Relaxed structures: Pm-3m NdHg(111) on P3121 GaPO4(0001)

3 cells of NdHg(111) on 4 of GaPO4(0001), with [11-2] along [2-1-10]; the film is strained by +4.0% and +4.0% in the plane and −3.0% along its normal. The learned potential PET-MAD placed the film on the substrate, for up to three pairs of terminations. DFT then relaxed up to 6 Å on each side of the interface, with the rest of the substrate held and the rest of the film rigid, and the same atoms of each slab alone.

The interface (24 Ga, 18 Hg, 18 Nd, 96 O and 24 P atoms), relaxed in r2SCAN+rVV10:
180
Lattice="-4.8423 8.3872 0 -4.8423 -8.3872 0 0 0 48" pbc="T T F"
O -3.885 -2.095 6.696
O -1.464 2.099 6.696
O -6.316 2.332 6.95
O -3.895 6.525 6.95
O -4.115 -6.561 7.979
P -5.679 -6.438 7.995
O -1.693 -2.368 7.979
P -3.258 -2.245 7.995
Ga -7.645 3.088 7.965
Ga -5.223 7.281 7.965
O -6.507 -2.677 8.064
O -4.086 1.517 8.064
P -7.957 -2.513 8.155
P -5.536 1.681 8.155
O -3.637 -3.768 8.636
O -6.322 0.438 8.621
O -1.215 0.425 8.636
O -3.901 4.631 8.621
O -6.059 -5.518 9.181
O -3.638 -1.324 9.181
O -8.521 -1.362 9.257
O -6.099 2.831 9.257
Ga -5.096 -4.139 9.875
Ga -2.675 0.055 9.875
Ga -7.442 -0.014 9.965
Ga -5.021 4.179 9.965
O -6.072 -2.844 10.649
O -8.468 1.325 10.649
O -3.651 1.35 10.649
O -6.047 5.518 10.649
O -4.105 -4.752 11.353
O -1.684 -0.558 11.353
O -6.518 -0.537 11.447
O -4.097 3.657 11.447
P -3.514 -6.086 11.836
P -5.935 -1.893 11.836
P -1.093 -1.892 11.836
P -3.514 2.301 11.836
O -4.468 -1.696 12.229
O -6.889 2.497 12.229
O -2.047 2.497 12.229
O -4.468 6.691 12.229
O -4.245 -6.685 13.042
O -6.666 -2.492 13.042
O -1.823 -2.492 13.042
O -4.245 1.702 13.042
Ga -3.517 -2.295 13.675
Ga -5.938 1.898 13.675
Ga -1.096 1.898 13.675
Ga -3.517 6.092 13.675
O -4.194 -3.86 14.307
O -6.615 0.333 14.307
O -1.773 0.333 14.307
O -4.194 4.527 14.307
O -5.982 -5.366 15.12
O -8.403 -1.172 15.12
O -3.561 -1.172 15.12
O -5.982 3.021 15.12
P -5.078 -4.194 15.513
P -7.499 0 15.513
P -2.657 0 15.513
P -5.078 4.194 15.513
O -5.982 -3.021 15.906
O -8.403 1.172 15.906
O -3.561 1.172 15.906
O -5.982 5.366 15.906
O -4.194 -4.527 16.719
O -6.615 -0.333 16.719
O -1.773 -0.333 16.719
O -4.194 3.86 16.719
Ga -3.517 -6.092 17.352
Ga -5.938 -1.898 17.352
Ga -1.096 -1.898 17.352
Ga -3.517 2.295 17.352
O -4.245 -1.702 17.985
O -6.666 2.492 17.985
O -1.823 2.492 17.985
O -4.245 6.685 17.985
O -4.468 -6.691 18.798
O -6.889 -2.497 18.798
O -2.047 -2.497 18.798
O -4.468 1.696 18.798
P -3.514 -2.301 19.19
P -5.935 1.893 19.19
P -1.093 1.892 19.19
P -3.514 6.086 19.19
O -4.077 -3.67 19.583
O -6.498 0.524 19.583
O -1.656 0.524 19.583
O -4.077 4.718 19.583
O -6.089 -5.562 20.396
O -8.51 -1.369 20.396
O -3.668 -1.369 20.396
O -6.089 2.825 20.396
Ga -5.072 -4.194 21.029
Ga -7.493 0 21.029
Ga -2.65 0 21.029
Ga -5.072 4.194 21.029
O -6.089 -2.825 21.662
O -8.51 1.369 21.662
O -3.668 1.369 21.662
O -6.089 5.562 21.662
O -4.077 -4.718 22.475
O -6.499 -0.524 22.475
O -1.656 -0.524 22.475
O -4.077 3.67 22.475
P -3.54 -6.096 22.88
P -6.006 -1.917 22.894
P -1.12 -1.901 22.879
P -3.521 2.292 22.882
O -4.555 -1.7 23.348
O -6.926 2.491 23.346
O -4.506 6.679 23.312
O -2.07 2.474 23.351
O -4.313 -6.721 24.034
O -6.792 -2.558 24.048
O -1.9 -2.51 24.047
O -4.267 1.665 24.069
Ga -3.563 -2.341 24.713
Ga -5.955 1.724 24.694
Ga -1.109 1.797 24.779
Ga -3.617 6.02 24.769
O -6.671 0.148 25.249
O -4.216 -3.927 25.329
O -1.644 0.149 25.347
O -4.651 4.615 25.334
O -5.962 -5.475 26.25
O -8.441 -1.289 26.242
O -3.469 -1.348 26.259
O -5.756 2.624 26.328
P -7.651 0.003 26.443
P -5.134 -4.187 26.525
P -2.479 -0.164 26.598
O -8.538 1.234 26.607
P -5.19 4.076 26.66
O -6.124 -3.122 26.932
O -3.32 1.064 26.966
O -6.445 4.711 27.275
O -4.09 3.999 27.691
O -4.281 -4.454 27.82
O -1.687 -0.683 27.787
O -6.829 0.004 27.758
Nd -7.324 2.378 28.229
Nd -6.969 -4.518 28.795
Nd -3.027 -2.351 28.755
Ga -3.697 1.131 28.852
Ga -5.774 -0.321 29.401
Hg -1.196 1.149 30.516
Hg -5.739 -2.458 30.749
Hg -5.964 4.138 30.697
Nd -4.058 6.889 31.42
Nd -4.408 1.275 31.529
Nd -4.138 -4.899 31.65
Hg -2.567 -1.669 32.224
Hg -2.7 4.003 32.394
Hg -7.35 0.982 32.715
Nd -1.045 0.915 33.716
Nd -5.604 -1.832 33.77
Nd -5.71 3.937 33.781
Hg -4.115 -4.581 34.674
Hg -4.115 1.011 34.674
Hg -4.115 6.602 34.674
Nd -2.5 -1.785 35.737
Nd -7.343 1.011 35.737
Nd -2.501 3.807 35.737
Hg -5.727 -1.783 36.917
Hg -0.885 1.013 36.917
Hg -5.727 3.808 36.917
Nd -4.118 -4.589 37.91
Nd -4.118 1.002 37.91
Nd -4.118 6.594 37.91
Hg -2.494 -1.795 39.163
Hg -7.337 1.001 39.163
Hg -2.494 3.796 39.163
Nd -5.728 -1.802 40.149
Nd -0.886 0.993 40.149
Nd -5.728 3.789 40.149
Hg -4.113 -4.596 41.033
Hg -4.113 0.996 41.033
Hg -4.113 6.587 41.033

The strained slab of Pm-3m NdHg(111) alone (18 Hg and 18 Nd atoms), relaxed in r2SCAN+rVV10:
36
Lattice="-4.8423 8.3872 0 -4.8423 -8.3872 0 0 0 25.6" pbc="T T F"
Nd -2.519 -1.827 7.226
Nd -7.309 0.908 7.218
Nd -2.538 3.685 7.224
Hg -5.761 -1.913 7.895
Hg -0.858 0.932 7.909
Hg -5.774 3.748 7.895
Nd -4.103 -4.667 9.116
Nd -4.107 6.514 9.127
Nd -4.118 0.92 9.194
Hg -2.462 -1.924 10.227
Hg -7.392 0.928 10.222
Hg -2.454 3.766 10.224
Nd -5.718 -1.866 11.213
Nd -0.883 0.927 11.21
Nd -5.71 3.715 11.211
Hg -4.095 -4.663 12.276
Hg -4.095 0.928 12.276
Hg -4.095 6.519 12.276
Nd -2.48 -1.868 13.34
Nd -7.323 0.928 13.34
Nd -2.48 3.724 13.34
Hg -5.707 -1.866 14.52
Hg -0.865 0.93 14.52
Hg -5.707 3.725 14.52
Nd -4.098 -4.672 15.512
Nd -4.098 0.919 15.512
Nd -4.098 6.511 15.512
Hg -2.474 -1.878 16.765
Hg -7.316 0.918 16.765
Hg -2.474 3.714 16.765
Nd -5.708 -1.885 17.752
Nd -0.866 0.911 17.752
Nd -5.708 3.706 17.752
Hg -4.093 -4.678 18.635
Hg -4.093 0.913 18.635
Hg -4.093 6.504 18.635

The interface (24 Ga, 18 Hg, 18 Nd, 96 O and 24 P atoms), relaxed in r2SCAN+rVV10:
180
Lattice="-4.8423 8.3872 0 -4.8423 -8.3872 0 0 0 48" pbc="T T F"
O -3.885 -2.095 6.816
O -1.464 2.099 6.816
O -6.316 2.332 7.069
O -3.895 6.525 7.069
O -4.115 -6.561 8.098
P -5.679 -6.438 8.115
O -1.693 -2.368 8.098
P -3.258 -2.245 8.115
Ga -7.645 3.088 8.084
Ga -5.223 7.281 8.084
O -6.507 -2.677 8.184
O -4.086 1.517 8.184
P -7.957 -2.513 8.275
P -5.536 1.681 8.275
O -6.322 0.438 8.74
O -3.901 4.631 8.74
O -3.637 -3.768 8.756
O -1.215 0.425 8.756
O -6.059 -5.518 9.3
O -3.638 -1.324 9.3
O -8.521 -1.362 9.377
O -6.099 2.831 9.377
Ga -5.096 -4.139 9.994
Ga -2.675 0.055 9.994
Ga -7.442 -0.014 10.085
Ga -5.021 4.179 10.085
O -6.072 -2.844 10.768
O -8.468 1.325 10.768
O -3.651 1.35 10.768
O -6.047 5.518 10.768
O -4.105 -4.752 11.473
O -1.684 -0.558 11.473
O -6.518 -0.537 11.566
O -4.097 3.657 11.566
P -3.514 -6.086 11.955
P -5.935 -1.893 11.955
P -1.093 -1.892 11.955
P -3.514 2.301 11.955
O -4.468 -1.696 12.348
O -6.889 2.497 12.348
O -2.047 2.497 12.348
O -4.468 6.691 12.348
O -4.245 -6.685 13.161
O -6.666 -2.492 13.161
O -1.823 -2.492 13.161
O -4.245 1.702 13.161
Ga -3.517 -2.295 13.794
Ga -5.938 1.898 13.794
Ga -1.096 1.898 13.794
Ga -3.517 6.092 13.794
O -4.194 -3.86 14.427
O -6.615 0.333 14.427
O -1.773 0.333 14.427
O -4.194 4.527 14.427
O -5.982 -5.366 15.24
O -8.403 -1.172 15.24
O -3.561 -1.172 15.24
O -5.982 3.021 15.24
P -5.078 -4.194 15.633
P -7.499 0 15.633
P -2.657 0 15.633
P -5.078 4.194 15.633
O -5.982 -3.021 16.025
O -8.403 1.172 16.025
O -3.561 1.172 16.025
O -5.982 5.366 16.025
O -4.194 -4.527 16.838
O -6.615 -0.333 16.838
O -1.773 -0.333 16.838
O -4.194 3.86 16.838
Ga -3.517 -6.092 17.471
Ga -5.938 -1.898 17.471
Ga -1.096 -1.898 17.471
Ga -3.517 2.295 17.471
O -4.245 -1.702 18.104
O -6.666 2.492 18.104
O -1.823 2.492 18.104
O -4.245 6.685 18.104
O -4.468 -6.691 18.917
O -6.889 -2.497 18.917
O -2.047 -2.497 18.917
O -4.468 1.696 18.917
P -3.514 -2.301 19.31
P -5.935 1.893 19.31
P -1.093 1.892 19.31
P -3.514 6.086 19.31
O -4.077 -3.67 19.703
O -6.498 0.524 19.703
O -1.656 0.524 19.703
O -4.077 4.718 19.703
O -6.089 -5.562 20.516
O -8.51 -1.369 20.516
O -3.668 -1.369 20.516
O -6.089 2.825 20.516
Ga -5.072 -4.194 21.149
Ga -7.493 0 21.149
Ga -2.65 0 21.149
Ga -5.072 4.194 21.149
O -6.089 -2.825 21.782
O -8.51 1.369 21.782
O -3.668 1.369 21.782
O -6.089 5.562 21.782
O -4.077 -4.718 22.595
O -6.499 -0.524 22.595
O -1.656 -0.524 22.595
O -4.077 3.67 22.595
P -3.516 -6.084 22.986
P -5.977 -1.909 23.008
P -1.107 -1.898 22.992
P -3.534 2.288 23.012
O -4.517 -1.699 23.433
O -6.891 2.493 23.398
O -4.482 6.655 23.404
O -2.087 2.498 23.494
O -4.261 -6.667 24.183
O -6.737 -2.55 24.179
O -1.857 -2.507 24.183
O -4.304 1.653 24.177
Ga -3.529 -2.29 24.838
Ga -5.996 1.749 24.806
Ga -3.594 5.941 24.827
Ga -5.896 -6.455 24.916
O -6.708 0.166 25.35
O -1.582 0.256 25.409
O -4.224 -3.841 25.483
O -4.325 4.406 25.501
O -8.497 -1.329 26.27
O -3.492 -1.148 26.288
O -6.037 2.783 26.354
O -5.907 -5.351 26.457
P -7.687 -0.061 26.529
P -2.518 0.031 26.609
P -5.235 4.102 26.702
P -5.003 -4.092 26.789
O -8.555 1.161 26.8
O -3.292 1.333 26.872
O -6.257 5.166 27.025
O -5.899 -2.937 27.197
O -6.856 -0.213 27.837
O -3.99 -4.398 27.922
O -1.778 -0.36 27.88
O -4.411 3.756 27.948
Ga -2.394 2.431 28.209
Nd -7.343 2.155 28.52
Nd -2.696 -2.323 28.751
Ga -5.955 -1.729 28.876
Hg -4.478 0.497 29.642
Hg -4.456 7.043 29.61
Nd -4.027 3.938 30.253
Hg -8.879 1.184 30.997
Hg -7.044 4.036 31.279
Hg -6.944 -1.925 31.446
Hg -2.267 1.208 31.479
Nd -5.331 -4.481 32.315
Nd -5.705 1.116 32.398
Nd -5.715 6.81 32.398
Hg -3.968 -1.673 33.462
Hg -3.964 3.954 33.5
Hg -8.814 1.105 33.814
Nd -7.157 -1.632 34.514
Nd -2.315 1.164 34.514
Nd -7.157 3.959 34.514
Hg -5.543 -4.428 35.577
Hg -5.543 1.163 35.577
Hg -5.543 6.755 35.577
Nd -3.932 -1.639 36.751
Nd -8.774 1.157 36.751
Nd -3.932 3.953 36.751
Hg -7.153 -1.637 37.816
Hg -2.311 1.159 37.816
Hg -7.153 3.955 37.816
Nd -5.542 -4.443 38.919
Nd -5.542 1.148 38.919
Nd -5.542 6.74 38.919
Hg -3.923 -1.653 40.225
Hg -8.765 1.143 40.225
Hg -3.923 3.938 40.225
Nd -7.148 -1.66 40.919
Nd -2.306 1.136 40.919
Nd -7.148 3.932 40.919

The strained slab of Pm-3m NdHg(111) alone (18 Hg and 18 Nd atoms), relaxed in r2SCAN+rVV10:
36
Lattice="-4.8423 8.3872 0 -4.8423 -8.3872 0 0 0 25.6" pbc="T T F"
Hg -5.35 -4.619 7.164
Hg -5.35 0.972 7.164
Hg -5.35 6.564 7.164
Nd -3.75 -1.823 8.07
Nd -8.592 0.973 8.07
Nd -3.75 3.768 8.07
Hg -6.982 -1.823 8.956
Hg -2.14 0.973 8.956
Hg -6.982 3.769 8.956
Nd -5.366 -4.617 10.189
Nd -5.366 0.974 10.189
Nd -5.366 6.566 10.189
Hg -3.755 -1.82 11.207
Hg -8.598 0.976 11.207
Hg -3.755 3.771 11.207
Nd -6.981 -1.82 12.231
Nd -2.139 0.975 12.231
Nd -6.981 3.771 12.231
Hg -5.367 -4.616 13.295
Hg -5.367 0.975 13.295
Hg -5.367 6.567 13.295
Nd -3.756 -1.827 14.468
Nd -8.598 0.969 14.468
Nd -3.756 3.764 14.468
Hg -6.977 -1.825 15.533
Hg -2.135 0.971 15.533
Hg -6.977 3.767 15.533
Nd -5.366 -4.631 16.637
Nd -5.366 0.96 16.637
Nd -5.366 6.552 16.637
Hg -3.747 -1.841 17.942
Hg -8.589 0.954 17.942
Hg -3.747 3.75 17.942
Nd -6.972 -1.848 18.636
Nd -2.13 0.948 18.636
Nd -6.972 3.743 18.636
